Relaxed surfaces of NbKO2 (P21/m)

Miller indices refer to the conventional cell with roughly a = 5.4 Å, b = 3.1 Å, c = 6.5 Å, beta = 106.0°. A slab's termination, or an adsorbate's site, needn't be the most stable one. Unless it was free, the lattice is the bulk crystal's, which may come from another functional.

A (001) slab (6 K, 6 Nb and 12 O atoms), relaxed in r2SCAN+rVV10:
24
Lattice="3.0204 0 0 0 5.3463 0 0 0 34.4268" pbc="T T F"
K 2.265 2.48 7.887
O 2.265 0.539 9.498
O 0.755 3.109 9.858
Nb 0.755 1.129 10.865
Nb 2.265 4.208 10.879
O 2.265 2.204 11.933
O 0.755 4.81 12.287
K 0.755 2.968 13.96
K 2.265 0.431 14.121
O 2.265 3.932 15.791
O 0.755 1.188 16.158
Nb 2.265 2.271 17.226
Nb 0.755 4.538 17.201
O 2.265 0.275 18.269
O 0.755 2.877 18.635
K 0.755 1.032 20.306
K 2.265 3.841 20.467
O 2.265 2 22.14
O 0.755 4.605 22.494
Nb 0.755 2.601 23.548
Nb 2.265 0.334 23.561
O 2.265 3.7 24.568
O 0.755 0.924 24.929
K 0.755 4.33 26.54

A (10-1) slab (6 K, 6 Nb and 12 O atoms), relaxed in r2SCAN+rVV10:
24
Lattice="3.0204 0 0 0 7.2015 0 0 0 27.8932" pbc="T T F"
K 2.265 4.209 7.41
O 0.755 1.963 7.897
O 0.755 6.322 7.983
Nb 2.265 0.577 8.364
K 0.755 3.163 10.27
Nb 0.755 6.656 10.285
O 2.265 1.021 10.404
O 2.265 5.235 10.718
O 0.755 6.657 12.504
K 2.265 1.632 12.785
O 0.755 3.691 12.787
Nb 2.265 5.199 12.948
Nb 0.755 4.148 14.945
K 0.755 0.514 15.108
O 2.265 5.657 15.106
O 2.265 2.691 15.389
O 0.755 4.112 17.175
O 0.755 1.126 17.489
Nb 2.265 2.692 17.608
K 2.265 6.185 17.623
Nb 0.755 1.569 19.529
O 2.265 3.026 19.91
O 2.265 0.183 19.996
K 0.755 5.139 20.483

A (12-1) slab (16 K, 16 Nb and 32 O atoms), relaxed in r2SCAN+rVV10:
64
Lattice="7.2015 0 0 2.1463 9.8945 0 0 0 27.796" pbc="T T F"
K 3.263 8.373 7.181
O 6.826 2.867 8.126
K 2.179 2.912 8.193
O 5.233 5.51 8.641
Nb 6.399 1.148 8.825
O 4.566 1.82 9.039
O 8.596 9.013 9.03
K 7.659 6.324 9.328
Nb 5.364 3.756 9.481
O 4.073 8.179 9.479
O 0.983 1.086 9.812
Nb 4.155 6.288 10.219
O 3.479 4.336 10.255
K 6.209 9.106 10.267
Nb 2.634 9.138 10.702
O 6.853 3.858 10.777
K 3.005 1.896 11.164
O 2.505 6.993 11.222
O 5.763 6.712 11.366
Nb 6.747 1.662 11.491
K 1.626 4.576 12.007
Nb 5.212 4.579 11.984
O 4.085 9.166 12.146
O 8.31 9.518 12.105
O 5.197 2.48 12.707
O 1.079 2.196 12.849
K 7.705 7.191 12.82
Nb 4.155 7.041 12.926
K 4.067 0.058 13.445
Nb 0.497 0.198 13.518
O 3.689 5.013 13.5
O 6.654 4.707 13.611
O 2.694 7.953 14.185
Nb 6.704 2.568 14.278
O 5.658 7.648 14.296
K 3.135 2.709 14.351
O 6.123 0.57 14.947
Nb 5.193 5.62 14.87
K 1.643 5.47 14.976
O 2.004 0.286 15.089
O 1.038 3.142 15.691
O 5.262 3.494 15.65
Nb 4.136 8.081 15.812
K 7.722 8.085 15.789
Nb 0.455 1.104 16.305
O 3.585 5.948 16.43
K 4.196 0.87 16.632
O 6.842 5.667 16.574
O 2.495 8.803 17.019
Nb 6.714 3.522 17.094
K 3.139 3.555 17.529
O 5.869 8.324 17.541
Nb 5.193 6.373 17.577
O 6.218 1.68 17.984
O 5.275 4.482 18.317
Nb 3.984 8.905 18.315
K 1.688 6.336 18.468
O 2.635 0.946 18.757
O 7.953 3.647 18.766
Nb 0.803 1.618 18.971
O 4.115 7.15 19.155
K 7.168 9.749 19.603
O 2.522 9.793 19.67
K 6.084 4.288 20.615

A (21-1) slab (12 K, 12 Nb and 24 O atoms), relaxed in r2SCAN+rVV10:
48
Lattice="7.2913 0 0 -3.3651 7.047 0 0 0 27.3901" pbc="T T F"
K -1.672 5.165 7.359
O 2.728 2.918 7.856
K 4.923 2.084 8.687
O 0.336 3.971 8.714
Nb 2.232 4.539 8.651
O 2.41 6.566 8.738
O 1.487 0.122 8.778
Nb 1.259 2.073 9.452
O 3.952 4.666 9.705
K 0.193 6.61 10.063
Nb 3.929 6.862 10.116
O -0.513 1.723 10.679
O 2.949 1.934 10.706
K -1.162 4.14 10.97
Nb 2.57 3.962 11.412
O 2.474 6.13 11.624
O -2.161 6.574 11.714
Nb 1.23 1.728 12.064
K 4.881 1.47 12.242
O 0.819 3.695 12.738
O 4.245 3.894 12.724
K 0.066 6.082 13.076
Nb 3.741 5.887 13.329
O -0.198 0.98 13.636
O 2.528 1.434 13.754
Nb 2.515 3.573 14.061
K -1.101 3.378 14.314
O 2.011 5.566 14.666
O -1.855 5.765 14.652
K 4.74 0.943 15.148
Nb 1.1 0.685 15.326
O 1.126 2.886 15.676
O 3.782 3.331 15.767
Nb 3.686 5.498 15.978
K 0.127 5.321 16.42
O 6.673 0.479 16.684
O 2.842 0.69 16.711
Nb 2.327 2.598 17.274
K -1.228 2.85 17.327
O 2.304 4.794 17.685
Nb 1.071 0.34 17.938
O 0.843 2.291 18.612
K 4.699 0.329 18.703
O 3.846 2.895 18.652
Nb 4.024 4.921 18.739
O -1.371 5.49 18.676
O 3.528 6.542 19.534
K 0.637 4.295 20.032

A (10-2) slab (8 K, 8 Nb and 16 O atoms), relaxed in r2SCAN+rVV10:
32
Lattice="3.0204 0 0 0 10.8097 0 0 0 27.9013" pbc="T T F"
K 0.755 10.207 7.474
O 0.755 1.878 7.928
Nb 2.265 3.047 8.793
O 0.755 4.474 8.917
K 2.265 6.706 9.238
O 2.265 10.548 9.72
Nb 0.755 1.211 10.054
O 2.265 2.577 10.831
O 0.755 8.18 10.871
K 0.755 4.594 11.564
Nb 2.265 9.484 11.655
O 0.755 0.186 11.962
O 2.265 6.222 12.864
Nb 0.755 7.683 13.026
K 2.265 2.103 13.212
O 2.265 8.98 13.8
O 0.755 3.962 14.101
K 0.755 0.029 14.689
Nb 2.265 5.258 14.875
O 0.755 6.72 15.038
O 2.265 1.946 15.939
Nb 0.755 3.458 16.246
K 2.265 8.348 16.337
O 2.265 4.762 17.03
O 0.755 10.365 17.07
Nb 2.265 0.921 17.847
O 0.755 2.394 18.182
K 0.755 6.236 18.663
O 2.265 8.468 18.984
Nb 0.755 9.894 19.109
O 2.265 0.254 19.973
K 2.265 2.735 20.428

A (011) slab (8 K, 8 Nb and 16 O atoms), relaxed in r2SCAN+rVV10 with the first 14 atoms held:
32
Lattice="5.3463 0 0 -1.9417 7.028 0 0 0 26.0119" pbc="T T F"
K 0.434 3.267 10.997
Nb -0.809 6.692 10.955
O 4.821 0.963 11.573
O 3.93 4.767 11.711
K 2.971 2.463 12.287
Nb 2.272 6.065 12.329
O 0.276 7.007 12.777
O 1.187 4.453 13.234
K 0.434 1.968 13.724
Nb -0.809 5.394 13.683
O 2.879 6.693 14.301
O 3.93 3.469 14.439
K 2.971 1.165 15.015
Nb 2.272 4.767 15.057
K 0.231 4.664 7.249
O 1.03 7.002 7.945
Nb 1.381 0.828 8.578
O -1.658 6.199 8.703
O -0.36 1.958 8.788
K 3.102 3.885 9.291
Nb 4.183 0.32 9.672
O 2.318 1.51 10.125
O 1.146 5.783 10.512
O 0.317 5.677 15.5
O 1.087 2.922 15.887
Nb -0.778 4.112 16.34
K 0.303 0.547 16.721
O 3.765 2.474 17.224
O 3.121 5.261 17.309
Nb 2.023 3.604 17.434
O 0.433 4.457 18.067
K 1.232 6.795 18.763
